Relaxed surfaces of NiMo2O7 (P-1)

Miller indices refer to the conventional cell with roughly a = 9.3 Å, b = 7.5 Å, c = 7.0 Å, alpha = 90.0°, beta = 80.3°, gamma = 90.0°. A slab's termination, or an adsorbate's site, needn't be the most stable one. Unless it was free, the lattice is the bulk crystal's, which may come from another functional.

A (001) slab (32 Mo, 16 Ni and 112 O atoms), relaxed in r2SCAN+rVV10+U:
160
Lattice="11.9577 0 0 2.7002 11.6818 0 0 0 28.9731" pbc="T T F"
O 5.883 1.093 7.26
O 3.526 4.003 7.325
O 13.212 6.934 7.26
O 10.855 9.844 7.325
O 7.836 2.658 8.277
O 3.208 8.499 8.277
O 5.558 5.603 8.38
O 12.887 11.444 8.38
Mo 6.512 1.61 8.714
Mo 1.884 7.451 8.714
Mo 3.849 4.233 8.944
Mo 11.178 10.074 8.944
O 0.402 1.475 9.091
O 7.731 7.316 9.091
O 10.192 4.589 9.245
O 5.563 10.43 9.245
O 7.62 0.124 9.35
O 5.315 3.014 9.338
O 2.991 5.965 9.35
O 12.644 8.855 9.338
Mo 11.077 0.487 9.688
Mo 6.448 6.327 9.688
O 5.014 0.397 9.85
O 2.638 3.317 9.782
O 12.343 6.238 9.85
O 9.966 9.158 9.782
Ni 8.709 3.359 9.93
Ni 4.081 9.2 9.93
O 9.859 1.755 10.346
O 5.231 7.596 10.346
O 7.373 4.808 10.365
O 2.745 10.649 10.365
Mo 11.092 5.266 10.558
Mo 6.463 11.107 10.558
Ni 1.344 2.283 10.78
Ni 8.673 8.123 10.78
O 7.295 2.096 10.894
O 4.784 5.115 10.876
O 2.666 7.937 10.894
O 12.113 10.956 10.876
O 2.537 0.724 11.208
O 11.988 3.743 11.202
O 9.866 6.564 11.208
O 7.36 9.584 11.202
Ni 5.976 3.556 11.305
Ni 13.305 9.397 11.305
Mo 8.188 0.569 11.53
Mo 3.559 6.41 11.53
O 11.917 1.036 11.743
O 7.288 6.877 11.743
O 9.43 4.09 11.757
O 4.801 9.93 11.757
O 4.648 2.507 12.233
Ni 10.572 2.479 12.183
O 2.296 5.425 12.199
Ni 5.944 8.32 12.183
O 11.977 8.347 12.233
O 9.625 11.266 12.199
Mo 8.208 5.354 12.415
Mo 3.579 11.195 12.415
O 2 2.824 12.742
O 11.663 5.719 12.738
O 9.329 8.665 12.742
O 7.034 11.56 12.738
O 9.099 1.25 12.837
O 4.471 7.091 12.837
O 6.918 4.367 12.993
O 14.247 10.208 12.993
Mo 3.471 1.612 13.125
Mo 10.8 7.453 13.125
Mo 12.78 4.244 13.36
Mo 8.152 10.085 13.36
O 1.779 0.243 13.723
O 9.108 6.084 13.723
O 11.46 3.199 13.829
O 6.831 9.04 13.829
O 6.678 1.754 14.17
O 4.33 4.649 14.235
O 2.049 7.594 14.17
O 11.659 10.49 14.235
O 3.833 1.875 14.738
O 11.162 7.716 14.738
O 1.485 4.771 14.803
O 8.814 10.612 14.803
O 8.66 3.325 15.144
O 4.032 9.166 15.144
O 11.013 0.44 15.25
O 6.384 6.281 15.25
Mo 7.34 2.281 15.613
Mo 2.711 8.121 15.613
Mo 4.692 4.913 15.848
Mo 12.021 10.754 15.848
O 1.244 2.158 15.98
O 8.573 7.999 15.98
O 11.021 5.275 16.136
O 6.392 11.116 16.136
O 8.457 0.806 16.235
O 6.163 3.701 16.231
O 3.829 6.646 16.235
O 13.492 9.542 16.231
Mo 11.912 1.17 16.558
Mo 7.284 7.011 16.558
O 3.515 4.018 16.74
O 10.844 9.859 16.74
O 5.867 1.099 16.774
Ni 9.548 4.046 16.79
O 13.196 6.94 16.774
Ni 4.92 9.886 16.79
O 10.691 2.435 17.217
O 8.204 5.489 17.23
O 6.062 8.276 17.217
O 3.575 11.33 17.23
Mo 4.604 0.114 17.443
Mo 11.933 5.955 17.443
Ni 2.187 2.968 17.668
Ni 9.516 8.809 17.668
O 8.132 2.781 17.771
O 5.626 5.801 17.765
O 3.503 8.622 17.771
O 12.954 11.642 17.765
O 3.379 1.41 18.097
O 12.826 4.428 18.08
O 10.708 7.251 18.097
O 8.197 10.269 18.08
Ni 6.819 4.242 18.193
Ni 14.148 10.083 18.193
Mo 9.029 1.259 18.415
Mo 4.4 7.1 18.415
O 0.789 1.717 18.608
O 10.261 4.77 18.627
O 8.118 7.558 18.608
O 5.632 10.61 18.627
Ni 11.411 3.165 19.043
Ni 6.782 9.006 19.043
O 7.778 0.287 19.124
O 3.149 6.127 19.124
O 5.525 3.207 19.191
O 12.854 9.048 19.191
Mo 1.715 0.197 19.285
Mo 9.044 6.038 19.285
O 5.172 0.559 19.623
O 2.848 3.51 19.635
O 12.501 6.4 19.623
O 10.177 9.351 19.635
O 9.929 1.936 19.728
O 5.3 7.776 19.728
O 7.761 5.05 19.882
O 3.132 10.891 19.882
Mo 4.314 2.291 20.029
Mo 11.643 8.132 20.029
Mo 1.65 4.914 20.259
Mo 8.979 10.755 20.259
O 2.605 0.921 20.593
O 9.934 6.762 20.593
O 12.284 3.866 20.696
O 7.655 9.707 20.696
O 4.637 2.521 21.648
O 11.966 8.362 21.648
O 2.28 5.431 21.713
O 9.609 11.272 21.713

A (001) slab (48 Mo, 24 Ni and 168 O atoms), relaxed in r2SCAN+rVV10+U with the first 96 atoms held:
240
Lattice="11.9577 0 0 2.7002 11.6818 0 0 0 35.8537" pbc="T T F"
O 1.776 0.24 13.726
O 9.105 6.081 13.726
O 11.458 3.198 13.832
O 6.83 9.039 13.832
O 6.679 1.753 14.171
O 4.331 4.653 14.233
O 2.05 7.594 14.171
O 11.66 10.494 14.233
O 3.832 1.871 14.74
O 11.161 7.712 14.74
O 1.484 4.771 14.803
O 8.813 10.612 14.803
O 8.662 3.327 15.141
O 4.034 9.168 15.141
O 11.016 0.443 15.247
O 6.387 6.284 15.247
Mo 7.342 2.284 15.612
Mo 2.714 8.124 15.612
Mo 4.691 4.912 15.848
Mo 12.02 10.753 15.848
O 1.243 2.156 15.985
O 8.572 7.997 15.985
O 11.019 5.27 16.137
O 6.39 11.11 16.137
O 8.457 0.806 16.234
O 6.163 3.702 16.226
O 3.828 6.647 16.234
O 13.492 9.543 16.226
Mo 11.909 1.168 16.56
Mo 7.28 7.009 16.56
O 3.511 4.015 16.735
O 10.84 9.856 16.735
O 5.86 1.097 16.773
Ni 9.546 4.044 16.795
O 13.189 6.937 16.773
Ni 4.917 9.884 16.795
O 10.694 2.437 17.22
O 8.205 5.49 17.235
O 6.065 8.278 17.22
O 3.576 11.331 17.235
Mo 4.6 0.112 17.444
Mo 11.929 5.953 17.444
Ni 2.18 2.966 17.662
Ni 9.509 8.807 17.662
O 8.131 2.781 17.765
O 5.628 5.803 17.754
O 3.502 8.622 17.765
O 12.957 11.644 17.754
O 3.369 1.405 18.099
O 12.823 4.427 18.089
O 10.698 7.246 18.099
O 8.194 10.268 18.089
Ni 6.816 4.242 18.191
Ni 14.145 10.083 18.191
Mo 9.026 1.255 18.41
Mo 4.397 7.096 18.41
O 0.792 1.718 18.618
O 10.261 4.771 18.634
O 8.121 7.559 18.618
O 5.632 10.612 18.634
O 7.766 0.271 19.08
O 5.485 3.193 19.118
Ni 11.409 3.165 19.058
O 3.137 6.112 19.08
Ni 6.78 9.005 19.058
O 12.814 9.034 19.118
Mo 1.716 0.199 19.294
Mo 9.045 6.04 19.294
O 5.168 0.561 19.62
O 2.833 3.506 19.628
O 12.497 6.402 19.62
O 10.162 9.347 19.628
O 9.935 1.938 19.716
O 5.306 7.779 19.716
O 7.753 5.052 19.869
O 3.124 10.893 19.869
Mo 4.306 2.296 20.005
Mo 11.635 8.137 20.005
Mo 1.654 4.924 20.242
Mo 8.983 10.765 20.242
O 2.61 0.924 20.607
O 9.939 6.765 20.607
O 12.292 3.881 20.712
O 7.663 9.722 20.712
O 7.513 2.437 21.051
O 5.165 5.337 21.114
O 2.884 8.278 21.051
O 12.494 11.178 21.114
O 4.666 2.555 21.621
O 11.995 8.396 21.621
O 2.318 5.455 21.683
O 9.646 11.296 21.683
O 9.496 4.01 22.022
O 4.867 9.851 22.022
O 11.849 1.127 22.127
O 7.221 6.968 22.127
O 5.884 1.092 7.26
O 3.526 4.002 7.324
O 13.213 6.933 7.26
O 10.855 9.843 7.324
O 7.837 2.657 8.277
O 3.208 8.498 8.277
O 5.556 5.6 8.382
O 12.885 11.441 8.382
Mo 6.513 1.609 8.714
Mo 1.884 7.45 8.714
Mo 3.848 4.231 8.944
Mo 11.177 10.072 8.944
O 0.401 1.472 9.091
O 7.73 7.313 9.091
O 10.191 4.588 9.246
O 5.562 10.429 9.246
O 7.619 0.122 9.35
O 5.314 3.013 9.338
O 2.991 5.963 9.35
O 12.643 8.854 9.338
Mo 11.076 0.485 9.689
Mo 6.447 6.326 9.689
O 5.013 0.396 9.849
O 2.637 3.315 9.782
O 12.342 6.237 9.849
O 9.966 9.156 9.782
Ni 8.709 3.358 9.93
Ni 4.08 9.199 9.93
O 9.859 1.754 10.346
O 5.23 7.594 10.346
O 7.372 4.806 10.366
O 2.743 10.647 10.366
Mo 11.091 5.265 10.559
Mo 6.462 11.106 10.559
Ni 1.343 2.281 10.78
Ni 8.672 8.122 10.78
O 7.294 2.095 10.893
O 4.782 5.113 10.878
O 2.665 7.936 10.893
O 12.111 10.954 10.878
O 2.536 0.723 11.209
O 11.987 3.742 11.203
O 9.865 6.564 11.209
O 7.359 9.583 11.203
Ni 5.974 3.554 11.306
Ni 13.303 9.395 11.306
Mo 8.186 0.567 11.53
Mo 3.557 6.408 11.53
O 11.916 1.034 11.743
O 7.287 6.875 11.743
O 9.429 4.088 11.757
O 4.8 9.929 11.757
O 4.647 2.505 12.235
Ni 10.571 2.477 12.184
O 2.294 5.424 12.199
Ni 5.943 8.318 12.184
O 11.976 8.346 12.235
O 9.622 11.265 12.199
Mo 8.207 5.353 12.417
Mo 3.578 11.194 12.417
O 1.998 2.822 12.744
O 11.661 5.717 12.739
O 9.327 8.663 12.744
O 7.033 11.558 12.739
O 9.098 1.249 12.837
O 4.469 7.09 12.837
O 6.917 4.365 12.993
O 14.246 10.206 12.993
Mo 3.469 1.61 13.126
Mo 10.798 7.451 13.126
Mo 12.779 4.242 13.361
Mo 8.15 10.083 13.361
Mo 8.176 2.966 22.493
Mo 3.547 8.807 22.493
Mo 5.527 5.598 22.728
Mo 12.856 11.439 22.728
O 2.08 2.843 22.861
O 9.409 8.684 22.861
O 4.528 0.118 23.017
O 11.857 5.959 23.017
O 9.293 1.491 23.115
O 6.998 4.386 23.11
O 4.664 7.332 23.115
O 2.37 10.227 23.11
Mo 0.789 1.855 23.437
Mo 8.118 7.696 23.437
O 4.35 4.703 23.619
O 11.679 10.544 23.619
O 6.703 1.784 23.654
Ni 10.383 4.731 23.669
O 2.074 7.625 23.654
Ni 5.754 10.572 23.669
O 1.709 0.333 24.11
O 11.526 3.12 24.096
O 9.038 6.174 24.11
O 6.897 8.961 24.096
Mo 5.439 0.8 24.323
Mo 12.768 6.641 24.323
Ni 3.022 3.654 24.548
Ni 10.351 9.495 24.548
O 11.089 0.644 24.644
O 6.46 6.485 24.644
O 8.967 3.466 24.65
O 4.338 9.307 24.65
O 4.214 2.095 24.976
O 1.702 5.113 24.961
O 11.543 7.936 24.976
O 9.031 10.954 24.961
Ni 7.654 4.927 25.074
Ni 3.025 10.768 25.074
Mo 9.864 1.943 25.295
Mo 5.235 7.784 25.295
O 1.624 2.402 25.488
O 11.096 5.454 25.508
O 8.953 8.243 25.488
O 6.467 11.295 25.508
Ni 12.246 3.85 25.924
Ni 7.617 9.691 25.924
O 8.613 0.971 26.005
O 3.984 6.812 26.005
O 6.36 3.893 26.072
O 13.689 9.734 26.072
Mo 2.549 0.883 26.164
Mo 9.878 6.723 26.164
O 6.006 1.245 26.504
O 3.683 4.195 26.516
O 13.335 7.086 26.504
O 11.012 10.036 26.516
O 10.763 2.62 26.607
O 6.135 8.461 26.607
O 8.596 5.736 26.763
O 3.967 11.577 26.763
Mo 5.148 2.977 26.91
Mo 12.477 8.817 26.91
Mo 2.484 5.599 27.14
Mo 9.813 11.44 27.14
O 3.441 1.608 27.471
O 10.77 7.449 27.471
O 1.16 4.551 27.576
O 8.489 10.392 27.576
O 5.471 3.206 28.529
O 12.8 9.047 28.529
O 7.741 0.275 28.594
O 3.112 6.116 28.594
